Relaxed structures: SrB2PbO6

Biaxial strain was applied to SrB2PbO6 in the (0001) plane. Positive strain is tensile. Indices refer to the conventional cell of the ordered crystal (R-3). The atoms and the rest of the lattice relaxed, so that the only stress is the imposed one.

SrB2PbO6 (R-3), relaxed in PBEsol (GPAW):
{"group": "R-3", "cell": {"a": 5.03, "c": 17.223}, "sites": [["B", "6c", 0, 0, 0.237], ["O", "18f", 0.0247, 0.286, 0.2406], ["Pb", "3b", 0, 0, 0.5], ["Sr", "3a", 0, 0, 0]]}

SrB2PbO6 (R-3), -1.5% biaxial strain in the (0001) plane, relaxed in HSE06 (VASP):
{"group": "R-3", "cell": {"a": 4.948, "c": 17.637}, "sites": [["B", "6c", 0, 0, 0.2367], ["O", "18f", 0.0268, 0.7373, 0.2398], ["Pb", "3b", 0, 0, 0.5], ["Sr", "3a", 0, 0, 0]]}

SrB2PbO6 (R-3), -1.5% biaxial strain in the (0001) plane, relaxed in PBEsol (GPAW):
{"group": "R-3", "cell": {"a": 4.954, "c": 17.564}, "sites": [["B", "6c", 0, 0, 0.2367], ["O", "18f", 0.0204, 0.7327, 0.2401], ["Pb", "3b", 0, 0, 0.5], ["Sr", "3a", 0, 0, 0]]}

SrB2PbO6 (R-3), -1.5% biaxial strain in the (0001) plane, relaxed in r2SCAN (VASP):
{"group": "R-3", "cell": {"a": 4.967, "c": 17.63}, "sites": [["B", "6c", 0, 0, 0.237], ["O", "18f", 0.0233, 0.2877, 0.2401], ["Pb", "3b", 0, 0, 0.5], ["Sr", "3a", 0, 0, 0]]}

SrB2PbO6 (R-3), +1.5% biaxial strain in the (0001) plane, relaxed in HSE06 (VASP):
{"group": "R-3", "cell": {"a": 5.099, "c": 16.991}, "sites": [["B", "6c", 0, 0, 0.2371], ["O", "18f", 0.0353, 0.7491, 0.2404], ["Pb", "3b", 0, 0, 0.5], ["Sr", "3a", 0, 0, 0]]}

SrB2PbO6 (R-3), +1.5% biaxial strain in the (0001) plane, relaxed in PBEsol (GPAW):
{"group": "R-3", "cell": {"a": 5.105, "c": 16.888}, "sites": [["B", "6c", 0, 0, 0.2373], ["O", "18f", 0.0283, 0.2842, 0.241], ["Pb", "3b", 0, 0, 0.5], ["Sr", "3a", 0, 0, 0]]}

SrB2PbO6 (R-3), +1.5% biaxial strain in the (0001) plane, relaxed in r2SCAN (VASP):
{"group": "R-3", "cell": {"a": 5.118, "c": 16.951}, "sites": [["B", "6c", 0, 0, 0.2376], ["O", "18f", 0.0314, 0.2842, 0.2409], ["Pb", "3b", 0, 0, 0.5], ["Sr", "3a", 0, 0, 0]]}

SrB2PbO6 (R-3), +3% biaxial strain in the (0001) plane, relaxed in HSE06 (VASP):
{"group": "R-3", "cell": {"a": 5.174, "c": 16.687}, "sites": [["B", "6c", 0, 0, 0.2373], ["O", "18f", 0.0387, 0.7544, 0.2406], ["Pb", "3b", 0, 0, 0.5], ["Sr", "3a", 0, 0, 0]]}

SrB2PbO6 (R-3), +3% biaxial strain in the (0001) plane, relaxed in PBEsol (GPAW):
{"group": "R-3", "cell": {"a": 5.181, "c": 16.561}, "sites": [["B", "6c", 0, 0, 0.2376], ["O", "18f", 0.0314, 0.2821, 0.2413], ["Pb", "3b", 0, 0, 0.5], ["Sr", "3a", 0, 0, 0]]}

SrB2PbO6 (R-3), +3% biaxial strain in the (0001) plane, relaxed in r2SCAN (VASP):
{"group": "R-3", "cell": {"a": 5.194, "c": 16.627}, "sites": [["B", "6c", 0, 0, 0.2378], ["O", "18f", 0.0344, 0.7522, 0.2412], ["Pb", "3b", 0, 0, 0.5], ["Sr", "3a", 0, 0, 0]]}

SrB2PbO6 (R-3), +3% biaxial strain in the (0001) plane, other dimensions held, relaxed in HSE06 (VASP):
{"group": "R-3", "cell": {"a": 5.174, "c": 17.31}, "sites": [["B", "6c", 0, 0, 0.236], ["O", "18f", 0.0381, 0.7535, 0.2394], ["Pb", "3b", 0, 0, 0.5], ["Sr", "3a", 0, 0, 0]]}

SrB2PbO6 (R-3), +3% biaxial strain in the (0001) plane, other dimensions held, relaxed in PBEsol (GPAW):
{"group": "R-3", "cell": {"a": 5.181, "c": 17.222}, "sites": [["B", "6c", 0, 0, 0.2364], ["O", "18f", 0.0301, 0.2822, 0.2401], ["Pb", "3b", 0, 0, 0.5], ["Sr", "3a", 0, 0, 0]]}

SrB2PbO6 (R-3), +3% biaxial strain in the (0001) plane, other dimensions held, relaxed in r2SCAN (VASP):
{"group": "R-3", "cell": {"a": 5.194, "c": 17.289}, "sites": [["B", "6c", 0, 0, 0.2365], ["O", "18f", 0.0332, 0.7509, 0.24], ["Pb", "3b", 0, 0, 0.5], ["Sr", "3a", 0, 0, 0]]}
